Relaxed surfaces of Cs3Li2Te2 (I4/mmm)

Miller indices refer to the conventional cell with roughly a = 5.0 Å, c = 23.0 Å. A slab's termination, or an adsorbate's site, needn't be the most stable one. Unless it was free, the lattice is the bulk crystal's, which may come from another functional.

A (101) slab (9 Cs, 6 Li and 6 Te atoms, net moment 0.6 μB), relaxed in r2SCAN+rVV10:
21
Lattice="5.0913 0 0 -2.5456 11.6604 0 0 0 29.9754" pbc="T T F"
Cs 2.546 2.868 8.181
Cs 2.546 10.116 8.911
Te 2.546 6.481 9.29
Li 0 5.49 9.373
Te 0 3.218 10.96
Li 2.546 4.616 11.428
Cs 0 7.318 12.1
Cs 2.546 1.217 12.93
Li 0 3.95 13.807
Te 2.546 5.38 14.199
Cs 2.546 9.437 14.988
Te 0 1.834 15.777
Li 2.546 3.264 16.169
Cs 0 5.997 17.045
Cs 0 11.556 17.875
Li 0 2.598 18.547
Te 2.546 3.997 19.016
Li 2.546 1.725 20.602
Te 0 0.734 20.685
Cs 2.546 8.759 21.064
Cs 0 4.346 21.795

A (001) slab (3 Cs, 2 Li and 2 Te atoms), relaxed in r2SCAN+rVV10 with the first 4 atoms held:
7
Lattice="5.0913 0 0 0 5.0913 0 0 0 24.7589" pbc="T T F"
Cs 2.546 2.546 11.19
Te 0 0 12.436
Li 2.546 0 13.88
Li 0 2.546 13.88
Cs 0 0 8.158
Te 2.546 2.546 15.293
Cs 0 0 16.63

A (114) slab (24 Cs, 16 Li and 16 Te atoms, net moment 3.8 μB), relaxed in r2SCAN+rVV10 with the first 22 atoms held:
56
Lattice="13.9387 0 0 -3.7193 13.9117 0 0 0 28.5488" pbc="T T F"
Cs 6.84 1.829 12.67
Cs 4.981 8.785 12.67
Cs 0.59 0.158 12.836
Li 3.25 2.732 12.753
Li 2.32 6.21 12.753
Cs -1.27 7.113 12.836
Li 1.39 9.688 12.753
Li 0.461 13.166 12.753
Te 0.677 3.908 13.503
Te -1.182 10.863 13.503
Cs 8.36 5.961 14.274
Cs 6.5 12.917 14.274
Te 3.963 1.06 15.046
Te 2.104 8.015 15.046
Cs 4.051 4.809 15.712
Cs 2.191 11.765 15.712
Li 1.39 2.235 15.796
Li 0.461 5.713 15.796
Li -0.469 9.191 15.796
Li -1.399 12.669 15.796
Cs 11.739 3.138 15.879
Cs 9.879 10.094 15.879
Cs 0.951 0.255 7.585
Cs 7.525 5.734 8.813
Cs 5.645 12.691 8.753
Te 7.461 1.999 8.966
Te 5.664 8.962 9.001
Cs 1.362 4.227 9.808
Cs -0.419 10.933 9.808
Li 5.878 0.047 9.928
Li 5.113 2.896 9.926
Li 4.055 7.018 9.953
Li 3.302 9.851 9.955
Te 3.319 0.89 10.458
Cs 10.8 2.837 10.537
Te 1.543 7.864 10.566
Cs 8.963 9.897 10.575
Te 4.821 4.997 11.757
Te 2.952 11.987 11.754
Te 11.908 6.892 16.795
Te 10.039 13.881 16.792
Cs 7.779 2.13 18.012
Cs 5.897 8.982 17.974
Te -0.622 11.015 17.982
Te 1.322 4.078 18.091
Li -0.472 2.072 18.623
Li -1.237 4.92 18.621
Li -2.381 9.028 18.594
Li -3.134 11.861 18.596
Cs 3.279 0.74 18.741
Cs 1.34 7.946 18.741
Te 9.196 9.917 19.547
Te 11.118 2.968 19.583
Cs 7.335 13.145 19.735
Cs 9.215 6.188 19.796
Cs 3.689 4.712 20.964

A (001) slab (6 Cs, 4 Li and 4 Te atoms, net moment 0.3 μB), relaxed in r2SCAN+rVV10:
14
Lattice="5.0913 0 0 0 10.1825 0 0 0 27.7591" pbc="T T F"
Cs 0 0.003 8.342
Cs 2.546 2.673 11.121
Cs 2.546 7.502 11.142
Te 0 0.029 12.349
Te 0 5.057 12.566
Li 2.546 0.019 13.814
Li 0 7.66 13.817
Li 0 2.527 13.945
Li 2.546 5.068 13.943
Te 2.546 7.671 15.193
Te 2.546 2.516 15.41
Cs 0 5.226 16.617
Cs 0 10.055 16.638
Cs 2.546 2.542 19.417

A (100) slab (15 Cs, 10 Li and 10 Te atoms, net moment 2.3 μB), relaxed in r2SCAN+rVV10:
35
Lattice="5.0913 0 0 0 22.7583 0 0 0 26.5625" pbc="T T F"
Cs 0 0 7.582
Cs 0 7.85 7.948
Cs 0 14.909 7.948
Te 0 3.995 8.327
Te 0 18.763 8.327
Li 2.546 5.013 8.635
Li 2.546 17.745 8.635
Cs 2.546 11.379 10.482
Te 2.546 7.016 10.666
Te 2.546 15.743 10.666
Li 0 5.482 10.758
Li 0 17.276 10.758
Cs 2.546 2.642 10.869
Cs 2.546 20.116 10.869
Cs 0 0 13.281
Te 0 4.141 13.281
Li 2.546 5.56 13.281
Cs 0 8.311 13.281
Cs 0 14.447 13.281
Li 2.546 17.198 13.281
Te 0 18.617 13.281
Cs 2.546 2.642 15.694
Cs 2.546 20.116 15.694
Li 0 5.482 15.805
Li 0 17.276 15.805
Te 2.546 7.016 15.896
Te 2.546 15.743 15.896
Cs 2.546 11.379 16.08
Li 2.546 5.013 17.927
Li 2.546 17.745 17.927
Te 0 3.995 18.235
Te 0 18.763 18.235
Cs 0 7.85 18.615
Cs 0 14.909 18.615
Cs 0 0 18.98

A (215) slab (18 Cs, 12 Li and 12 Te atoms, net moment 2 μB), relaxed in r2SCAN+rVV10 with the first 17 atoms held:
42
Lattice="11.3844 0 0 -5.6922 12.7235 0 0 0 28.4613" pbc="T T F"
Te 1.138 9.944 12.126
Cs 2.277 2.037 12.263
Te -2.277 6.854 12.399
Cs 4.554 11.568 12.587
Li 6.831 8.654 12.772
Li -1.138 9.163 13.79
Cs 1.138 6.248 13.975
Te -3.415 10.963 14.162
Cs 9.108 3.056 14.299
Te 4.554 7.872 14.436
Cs 0 12.587 14.623
Li 2.277 9.672 14.808
Li 5.692 10.182 15.826
Cs 7.969 7.267 16.011
Te 3.415 11.982 16.199
Cs 4.554 4.075 16.335
Te 0 8.891 16.472
Cs 7.429 8.497 6.686
Cs 3.761 3.276 7.796
Te 6.775 5.247 8.333
Cs 2.187 9.637 8.536
Li 4.712 6.729 9.218
Cs -1.175 4.34 9.441
Li 7.62 7.136 10.096
Te 5.676 9.076 10.138
Te 2.28 5.935 10.269
Cs -2.256 10.808 10.511
Li 0.123 7.627 11.056
Li 3.421 8.161 11.795
Cs 5.683 5.008 12.048
Cs 1.237 1.125 16.34
Li -2.32 10.743 16.78
Li 0.956 11.276 17.369
Cs 3.525 8.327 18.113
Te 4.601 0.187 18.21
Te 6.872 9.989 18.398
Li 4.996 11.958 18.529
Cs 0.023 4.946 18.912
Cs 7.825 1.851 19.177
Li -3.605 12.529 19.408
Te 0.012 1.434 19.827
Cs -1.3 9.581 20.083

A (114) slab (12 Cs, 8 Li and 8 Te atoms), relaxed in r2SCAN+rVV10 with the first 12 atoms held:
28
Lattice="7.2001 0 0 3.6001 13.4658 0 0 0 27.7772" pbc="T T F"
Te 3.6 6.027 12.004
Cs 7.2 7.081 12.67
Cs 7.2 0.61 12.836
Li 1.8 3.845 12.753
Li 5.4 3.845 12.753
Te 3.6 1.663 13.503
Cs 3.6 9.616 14.274
Te 7.2 4.103 15.046
Cs 3.6 5.156 15.712
Li 1.8 1.92 15.796
Li 5.4 1.92 15.796
Cs 7.2 12.151 15.879
Cs 7.2 1.018 7.541
Cs 3.6 8.779 8.729
Te 7.2 7.733 9.003
Cs 3.6 2.476 9.866
Li 5.688 5.756 10.029
Li 8.713 5.756 10.029
Te 7.2 3.507 10.502
Cs 7.2 11.236 10.452
Te 3.6 13.278 16.785
Cs 7.2 8.02 17.79
Te 3.6 2.261 18.018
Li 2.144 0.033 18.597
Li 5.056 0.033 18.597
Cs 7.2 3.315 18.777
Te 7.2 11.403 19.512
Cs 3.6 10.464 19.68

A (312) slab (21 Cs, 14 Li and 14 Te atoms, net moment 3 μB), relaxed in r2SCAN+rVV10 with the first 21 atoms held:
49
Lattice="11.9351 0 0 -4.3437 15.503 0 0 0 28.7127" pbc="T T F"
Te 2.963 2.502 11.973
Te 3.543 11.025 12.377
Cs 6.903 3.606 12.552
Li 4.882 0.532 12.972
Li 2.71 8.283 12.972
Cs 7.591 12.159 12.972
Cs 0.689 5.209 13.393
Te -0.295 13.293 13.567
Te 4.629 6.313 13.972
Cs 3.645 14.397 14.146
Li 3.796 3.571 14.566
Cs 8.677 7.447 14.566
Li 1.624 11.323 14.566
Cs 1.775 0.497 14.987
Te 0.791 8.582 15.161
Te 5.715 1.601 15.566
Cs 4.731 9.686 15.74
Cs 9.763 2.735 16.161
Li 2.71 6.611 16.161
Li 0.538 14.363 16.161
Cs -1.483 11.288 16.581
Cs 8.186 2.457 8.171
Li 3.871 6.868 8.661
Cs 1.506 3.848 8.797
Te 5.44 4.753 9.107
Cs 4.78 13.111 9.217
Li 3.075 9.575 10.105
Cs -1.624 14.687 10.142
Li 4.914 2.308 10.178
Te 1.915 7.202 10.443
Te 6.526 0.087 10.61
Cs 6.287 8.078 10.932
Li 3.797 5.22 11.439
Cs -0.444 9.831 11.73
Li 1.72 13.131 11.754
Te 1.872 3.833 16.665
Te 2.432 12.378 17.117
Li 3.534 1.778 17.411
Cs 5.532 4.915 17.563
Li 1.628 9.641 17.71
Te -1.08 14.786 18.425
Te 3.738 7.876 18.669
Cs 6.936 0.134 18.914
Li 0.358 12.519 18.869
Cs 0.292 6.463 18.961
Cs 7.576 8.622 19.729
Te -0.527 10.155 19.915
Cs 3.107 10.722 20.801
Cs -2.778 12.955 21.065

A (112) slab (9 Cs, 6 Li and 6 Te atoms, net moment 0.9 μB), relaxed in r2SCAN+rVV10 with the first 7 atoms held:
21
Lattice="7.2001 0 0 0 11.9351 0 0 0 25.8065" pbc="T T F"
Te 3.6 4.629 11.622
Cs 0 5.817 11.998
Li 1.8 2.71 12.903
Li 5.4 2.71 12.903
Cs 3.6 8.677 12.903
Cs 0 11.538 13.808
Te 3.6 0.791 14.184
Cs 3.6 6.593 7.997
Te 0 5.659 8.33
Cs 0 9.515 8.925
Li 1.483 3.893 9.775
Li 5.717 3.893 9.775
Cs 3.6 0.674 10.297
Te 0 1.817 10.797
Te 0 3.603 15.009
Cs 3.6 4.745 15.509
Li 1.483 1.527 16.031
Li 5.717 1.527 16.031
Cs 0 7.84 16.882
Te 0 11.695 17.476
Cs 3.6 10.762 17.81

A (110) slab (9 Cs, 6 Li and 6 Te atoms, net moment 0.9 μB), relaxed in r2SCAN+rVV10:
21
Lattice="7.2001 0 0 -3.6001 11.3791 0 0 0 27.1802" pbc="T T F"
Li 1.8 5.69 8.869
Cs 0 0 9.473
Cs 3.789 3.059 9.912
Cs -0.189 8.32 9.912
Te 0.114 4.148 10.063
Te 3.487 7.231 10.063
Li -1.8 5.69 11.839
Li 1.8 5.69 11.894
Cs 3.6 0 13.59
Cs 0.052 2.884 13.59
Te 3.648 4.204 13.59
Te -0.048 7.175 13.59
Cs 3.549 8.496 13.59
Li -1.8 5.69 15.342
Li 1.8 5.69 15.286
Te 0.114 4.148 17.117
Te 3.487 7.231 17.117
Cs 3.789 3.059 17.268
Cs -0.189 8.32 17.268
Cs 0 0 17.707
Li 1.8 5.69 18.312

A (325) slab (24 Cs, 16 Li and 16 Te atoms, net moment 0.2 μB), relaxed in r2SCAN+rVV10 with the first 21 atoms held:
56
Lattice="11.9351 0 0 1.0859 18.3247 0 0 0 27.0788" pbc="T T F"
Li 4.882 1.125 11.899
Cs 7.989 6.599 12.021
Te 4.049 13.905 12.146
Cs 10.849 2.893 12.236
Te 6.801 10.206 12.326
Cs 2.86 17.512 12.451
Li 4.882 4.662 12.573
Li 4.882 8.198 13.247
Cs 7.989 13.672 13.37
Te 2.963 2.654 13.494
Cs 10.849 9.966 13.585
Te 6.801 17.279 13.675
Cs 1.775 6.26 13.799
Li 4.882 11.734 13.922
Li 4.882 15.271 14.596
Cs 6.903 2.42 14.719
Te 2.963 9.726 14.843
Cs 10.849 17.039 14.933
Te 5.715 6.027 15.024
Cs 1.775 13.333 15.148
Li 3.796 0.482 15.27
Cs 1.805 18.279 7.503
Cs 9.21 4.321 7.752
Cs 4.733 14.703 8.03
Te 7.557 7.427 8.343
Cs 9.055 10.686 8.94
Li 5.629 1.696 8.973
Li 5.914 5.673 9.454
Te 5.057 18.146 9.479
Te 7.905 14.198 9.741
Cs 2.591 3.578 9.809
Li 5.972 8.542 10.153
Cs 11.824 14.189 10.275
Cs 9.005 17.692 10.39
Te 6.763 3.215 10.741
Te 3.998 6.831 10.958
Cs 2.796 10.408 11.019
Li 6.146 12.561 11.005
Li 5.998 15.852 11.266
Li 3.766 4.019 15.903
Cs 6.925 9.554 16.148
Li 3.626 7.356 16.166
Te 5.725 13.15 16.317
Te 2.991 16.761 16.254
Cs 0.751 2.208 16.706
Cs 9.935 5.8 16.78
Li 3.713 11.446 17.073
Cs 7.121 16.514 17.348
Te 1.911 5.669 17.444
Te 4.641 1.758 17.631
Li 3.629 14.375 17.756
Li 4.037 18.215 18.121
Cs 0.862 9.099 18.344
Cs 10.277 12.894 18.508
Te 1.977 12.536 18.781
Cs 5.153 5.055 19.057

A (111) slab (18 Cs, 12 Li and 12 Te atoms, net moment 1.9 μB), relaxed in r2SCAN+rVV10 with the first 16 atoms held:
42
Lattice="7.2001 0 0 -3.6001 23.0413 0 0 0 27.0476" pbc="T T F"
Li 1.8 5.338 11.746
Li 5.4 5.338 11.746
Te 0 18.285 11.971
Cs 3.6 19.515 12.166
Cs 0 22.479 12.635
Cs 0 2.401 13.104
Te 3.6 3.632 13.298
Li -1.8 16.578 13.524
Li 1.8 16.578 13.524
Te 0 6.483 13.749
Cs 3.6 7.714 13.944
Cs 0 10.677 14.413
Cs 3.6 13.64 14.882
Te 0 14.871 15.076
Li 1.8 4.776 15.302
Li 5.4 4.776 15.302
Cs -0.025 19.731 8.086
Te 3.581 18.866 8.57
Cs 3.513 22.846 8.656
Li 5.398 5.78 8.792
Cs 3.406 2.982 9.472
Te -0.111 4.088 9.761
Te 3.709 7.121 10.22
Li -2.121 17.304 10.233
Li 2.111 17.301 10.239
Cs 0.186 8.224 10.305
Cs 3.691 11.186 10.294
Cs 0.015 14.215 11.257
Te 3.607 15.393 11.56
Te 3.593 17.763 15.488
Cs -0.015 18.94 15.791
Cs 3.415 1.89 16.742
Te -0.109 2.994 16.828
Li -2.111 15.855 16.808
Li 2.121 15.852 16.814
Cs 3.509 21.97 16.754
Te 3.711 6.026 17.286
Cs 0.194 7.132 17.575
Li 5.402 4.335 18.256
Cs 3.687 10.31 18.391
Te 3.619 14.29 18.478
Cs 0.025 13.425 18.961

A (323) slab (24 Cs, 16 Li and 16 Te atoms), relaxed in r2SCAN+rVV10 with the first 21 atoms held:
56
Lattice="13.9387 0 0 -3.7107 15.2434 0 0 0 28.1799" pbc="T T F"
Te 10.905 9.688 12.091
Li 6.969 1.275 12.355
Cs -2.191 13.374 12.557
Cs 0.93 2.777 12.702
Cs 0.34 7.424 12.847
Li 8.829 4.279 13.049
Te 1.182 11.11 13.313
Te 4.396 0.451 13.479
Li 10.689 7.282 13.743
Cs 5.239 4.137 13.945
Cs 4.649 8.784 14.09
Cs 4.059 13.431 14.235
Li -1.39 10.286 14.437
Te 8.612 1.873 14.701
Te 8.116 6.458 14.867
Li 0.469 13.289 15.131
Cs 8.958 10.144 15.333
Cs 8.368 14.791 15.478
Cs 11.489 4.194 15.623
Li 6.04 1.049 15.825
Te -1.607 7.88 16.089
Cs -2.318 10.483 7.939
Li 2.229 13.701 8.824
Cs 3.256 6.125 9.144
Te 0.193 8.231 9.246
Te -0.172 13.003 9.41
Cs 4.392 1.457 9.803
Cs 2.991 10.532 9.942
Li 9.546 4.573 10.126
Li 11.924 7.533 10.604
Te 4.019 14.224 10.595
Te 7.185 3.752 10.734
Cs 7.402 12.129 10.821
Li -0.42 10.484 10.992
Cs 7.868 7.496 11.246
Cs 10.436 1.391 11.263
Li 1.407 13.495 11.742
Te 11.386 5.111 11.893
Te -2.164 12.502 16.292
Li 7.906 4.077 16.466
Cs 1.489 10.058 16.998
Cs 2.647 0.891 17.068
Li 9.768 7.104 17.187
Te 2.033 13.828 17.355
Cs 1.982 5.383 17.474
Te 5.354 3.382 17.61
Li 11.463 10.026 17.583
Li -0.237 12.781 18.163
Cs 6.316 7.181 18.28
Cs 8.481 0.722 18.452
Te 9.55 4.587 18.838
Te 9.172 9.321 18.881
Li 7.129 3.908 19.382
Cs 9.898 12.688 19.815
Cs 11.851 7.316 20.173
Cs 12.329 2.64 20.362

A (211) slab (15 Cs, 10 Li and 10 Te atoms, net moment 0.6 μB), relaxed in r2SCAN+rVV10 with the first 13 atoms held:
35
Lattice="11.3844 0 0 3.4153 11.436 0 0 0 27.1105" pbc="T T F"
Te 5.692 7.664 11.712
Li 11.384 6.228 11.856
Cs 5.692 3.552 12.124
Cs 9.108 9.017 12.721
Li 3.415 6.341 12.989
Te 9.108 4.905 13.133
Cs 9.108 0.68 13.555
Te 12.523 7.891 13.978
Li 6.831 6.455 14.122
Cs 1.138 3.779 14.389
Cs 4.554 9.244 14.987
Li 10.246 6.568 15.254
Te 4.554 5.132 15.398
Cs 7.135 7.832 7.654
Cs 6.7 0.635 8.235
Te 6.683 4.382 8.698
Li 12.351 6.057 8.987
Te 10.299 7.527 9.49
Cs 10.095 3.421 9.651
Li 4.707 5.729 9.928
Cs 13.681 9 10.542
Li 7.931 6.076 10.729
Cs 2.409 0.644 10.752
Te 2.266 4.729 10.809
Te 7.98 8.067 16.302
Cs 4.422 0.716 16.359
Li 2.315 6.72 16.381
Cs 7.949 3.796 16.568
Li 5.539 7.067 17.183
Cs 11.535 9.375 17.46
Te 11.331 5.269 17.62
Li 9.28 6.739 18.124
Te 3.563 8.414 18.413
Cs 11.515 0.725 18.876
Cs 3.111 4.964 19.457

A (211) slab (15 Cs, 10 Li and 10 Te atoms, net moment 0.9 μB), relaxed in r2SCAN+rVV10 with the first 13 atoms held:
35
Lattice="11.3844 0 0 3.4153 11.436 0 0 0 28.8407" pbc="T T F"
Te 5.692 7.664 12.577
Li 11.384 6.228 12.721
Cs 5.692 3.552 12.989
Cs 9.108 9.017 13.586
Li 3.415 6.341 13.854
Te 9.108 4.905 13.998
Cs 9.108 0.68 14.42
Te 12.523 7.891 14.843
Li 6.831 6.455 14.987
Cs 1.138 3.779 15.254
Cs 4.554 9.244 15.852
Li 10.246 6.568 16.12
Te 4.554 5.132 16.263
Li 8.851 5.927 8.747
Cs 6.782 0.664 9.135
Cs 6.575 8.547 9.053
Te 6.801 4.533 9.451
Te 10.063 7.595 10.279
Cs 10.421 3.486 10.594
Li 4.682 5.688 10.807
Cs 13.543 8.585 11.109
Li 7.947 6.152 11.636
Cs 2.345 0.797 11.817
Te 2.312 4.734 11.799
Cs 4.485 0.563 17.024
Te 7.934 8.062 17.041
Li 2.299 6.644 17.205
Cs 8.087 4.211 17.732
Li 5.564 7.108 18.033
Cs 11.209 9.309 18.247
Te 11.568 5.201 18.561
Te 3.445 8.263 19.39
Cs 11.434 0.696 19.706
Cs 3.671 4.249 19.787
Li 12.779 6.869 20.094

A (211) slab (24 Cs, 16 Li and 16 Te atoms, net moment 0.2 μB), relaxed in r2SCAN+rVV10 with the first 12 atoms held:
56
Lattice="11.3844 0 0 3.4153 11.436 0 0 0 35.6374" pbc="T T F"
Li 10.246 6.568 16.12
Te 4.554 5.132 16.263
Cs 4.554 0.907 16.686
Te 7.969 8.117 17.109
Li 2.277 6.681 17.252
Cs 7.969 4.005 17.52
Cs 11.384 9.471 18.117
Li 5.692 6.795 18.385
Te 11.384 5.359 18.529
Cs 11.384 1.133 18.951
Te 3.415 8.344 19.374
Li 9.108 6.908 19.518
Li 8.791 5.848 8.777
Cs 6.498 8.448 9.031
Cs 6.845 0.488 9.167
Te 6.805 4.389 9.536
Te 10.008 7.571 10.248
Cs 10.459 3.467 10.586
Li 4.702 5.53 10.904
Cs 13.538 8.419 11.018
Li 7.917 6.095 11.657
Cs 2.34 0.72 11.773
Te 2.327 4.617 11.883
Te 5.628 7.619 12.554
Li 11.379 6.2 12.8
Cs 5.785 3.357 13.134
Cs 9.044 9.058 13.541
Li 3.393 6.296 13.889
Te 9.131 4.882 13.981
Cs 9.184 0.484 14.192
Te 12.506 7.918 14.799
Li 6.83 6.436 14.981
Cs 1.128 3.721 15.308
Cs 4.551 9.238 15.806
Cs 3.418 4.237 19.831
Cs 6.841 9.755 20.329
Li 12.524 7.039 20.657
Te 6.847 5.558 20.838
Cs 6.754 1.556 21.445
Li 4.576 7.179 21.748
Te 10.223 8.594 21.657
Cs 10.31 4.418 22.097
Cs 13.569 10.119 22.503
Li 7.974 7.276 22.837
Te 2.341 5.857 23.084
Te 5.642 8.859 23.755
Cs 2.214 1.32 23.865
Li 11.437 7.381 23.981
Cs 5.816 5.057 24.619
Li 3.267 7.946 24.734
Cs 8.895 10.009 25.051
Te 9.345 5.905 25.39
Te 12.549 9.087 26.101
Cs 9.093 1.552 26.47
Cs 12.855 5.028 26.606
Li 10.562 7.628 26.861
